Relaxed point defects in CaTeSb4Er4 (I4/mmm)

Each is one defect in a periodic cell, named by the atoms that it adds and removes. Nearby atoms may have rearranged, and its site needn't be the most stable one. Unless it was free, the lattice is the bulk crystal's, which may come from another functional.

One interstitial H atom (Ca2Er8HSb8Te2), relaxed in r2SCAN with the lattice free:
21
Lattice="-4.3742 4.3533 0 -10.9351 10.8839 15.4965 15.3107 -6.5293 -15.4963" pbc="T T T"
Er 6.55 2.188 -9.28
Sb 6.578 -2.167 -6.211
Er 4.371 0 -6.24
Sb 6.537 2.189 -6.21
Sb -0.002 4.137 -3.186
Er 2.383 2.186 -3.14
Er 6.357 2.192 -3.14
H 4.37 2.184 -2.481
Ca -0.008 0.028 -0.005
Ca -0.002 4.35 -0.006
Te -2.176 6.54 0.009
Te 2.167 6.546 0.009
Sb -4.38 4.369 3.146
Sb -4.378 8.715 3.146
Er -6.569 6.539 3.16
Er -2.189 6.544 3.16
Sb -6.568 6.55 6.207
Er -4.37 8.717 6.216
Sb -6.563 10.885 6.207
Er -6.566 6.552 9.257
Sb -10.943 11.122 12.311
